Relaxed structures from a DFT study of the aqueous cleavage of the Si-N bond of Si(OH)3-NHSi(OH)3 (a cluster model of silicon nitride) by water; 3 further explicit waters

They can include metastable forms and fragments. Learned potentials proposed many of the starting structures.

The reactants' complex (15 H, 1 N, 10 O and 2 Si atoms, singlet), relaxed in B3LYP-D4 in a continuum of water:
28
pbc="F F F"
O 0.298 -3.575 0.655
Si 0.081 -1.953 0.785
O 1.388 -1.078 0.312
O -0.124 -1.634 2.38
N -1.265 -1.589 -0.21
Si -1.756 -0.18 -1.056
O -1.235 1.152 -0.246
O -3.381 -0.205 -1.293
O -1.187 -0.061 -2.586
O 1.981 1.402 1.489
O -0.562 1.081 2.368
O 1.542 -0.04 -2.188
O 1.11 2.379 -1.007
H 0.858 -4.024 1.306
H 1.509 -0.832 -0.64
H -0.32 -0.689 2.584
H -1.892 -2.384 -0.349
H -1.129 1.142 0.74
H 0.194 2.077 -0.798
H -0.206 -0.095 -2.656
H 1.9 0.481 1.155
H 1.814 1.935 0.683
H 0.377 1.359 2.198
H -0.917 1.678 3.044
H 2.277 -0.182 -2.803
H 1.582 0.908 -1.909
H -3.955 -0.317 -0.522
H 1.019 3.243 -1.436

The products' complex (15 H, 1 N, 10 O and 2 Si atoms, singlet), relaxed in B3LYP-D4 in a continuum of water:
28
pbc="F F F"
O 1.974 -1.659 0.05
Si 0.749 -2.631 -0.43
O 1.359 -4.149 -0.554
O -0.503 -2.682 0.617
N 0.169 -2.071 -1.957
Si 0.465 1.541 -1.098
O -0.725 0.503 -1.534
O 1.537 1.571 -2.333
O 1.255 0.983 0.237
O -1.009 3.558 1.644
O -0.421 0.965 2.362
O -2.07 -0.453 0.718
O -0.174 3.012 -0.846
H 1.785 -0.696 0.158
H -0.818 2.69 2.07
H -1.107 -1.901 0.688
H -0.634 -2.571 -2.344
H -0.431 -0.436 -1.752
H 2.341 2.105 -2.243
H 0.744 0.978 1.089
H -1.813 -0.029 -0.133
H -0.439 4.196 2.101
H -1.117 0.401 1.945
H 1.737 -4.57 0.234
H -3.037 -0.506 0.721
H -0.205 0.558 3.215
H 0.87 -1.971 -2.694
H -0.483 3.263 0.068

An intermediate (15 H, 1 N, 10 O and 2 Si atoms, singlet), relaxed in B3LYP-D4 in a continuum of water:
28
pbc="F F F"
O -1.91 1.992 -0.726
Si -0.334 1.997 -1.144
O -0.126 3.505 -1.776
O 0.23 0.78 -1.977
N 0.609 2.018 0.438
Si 1.129 0.328 1.175
O -0.465 -0.022 1.449
O 2.008 1.067 2.361
O 1.898 -0.182 -0.184
O -3.055 -0.458 -0.511
O -0.806 -1.625 -1.588
O 0.648 -3.124 0.204
O 1.649 -1.438 1.913
H -2.36 1.113 -0.622
H 0.729 3.711 -2.183
H 1.428 0.138 -1.008
H 1.466 2.569 0.308
H -0.69 -0.901 1.783
H 2.538 0.511 2.948
H 0.077 2.541 1.145
H -3.804 -0.554 -1.118
H -2.327 -0.993 -0.912
H -0.403 -0.726 -1.801
H -0.939 -2.066 -2.44
H 0.119 -2.599 -0.452
H 0.021 -3.752 0.596
H 1.379 -1.659 2.819
H 1.293 -2.171 1.303

An intermediate (15 H, 1 N, 10 O and 2 Si atoms, singlet), relaxed in B3LYP-D4 in a continuum of water:
28
pbc="F F F"
O -1.966 1.907 -0.517
Si -0.414 1.991 -0.963
O -0.095 3.426 -1.678
O 0.073 0.784 -1.94
N 0.648 1.998 0.463
Si 1.269 0.19 1.272
O -0.371 -0.111 1.339
O 1.995 1.168 2.419
O 2.145 -0.11 -0.115
O -3.067 -0.522 -0.425
O -0.831 -1.704 -1.513
O 0.595 -3.179 0.267
O 1.664 -1.337 2.004
H -2.413 1.014 -0.452
H -0.553 3.659 -2.5
H 1.849 0.316 -0.935
H 1.499 2.541 0.28
H -0.6 -0.988 1.679
H 2.4 0.679 3.149
H 0.19 2.487 1.24
H -3.813 -0.605 -1.038
H -2.338 -1.052 -0.83
H -0.255 -0.149 -1.805
H -0.935 -2.253 -2.305
H -0.311 -2.253 -0.865
H 0.023 -3.776 0.773
H 1.005 -2.58 0.942
H 2.609 -1.542 2.054
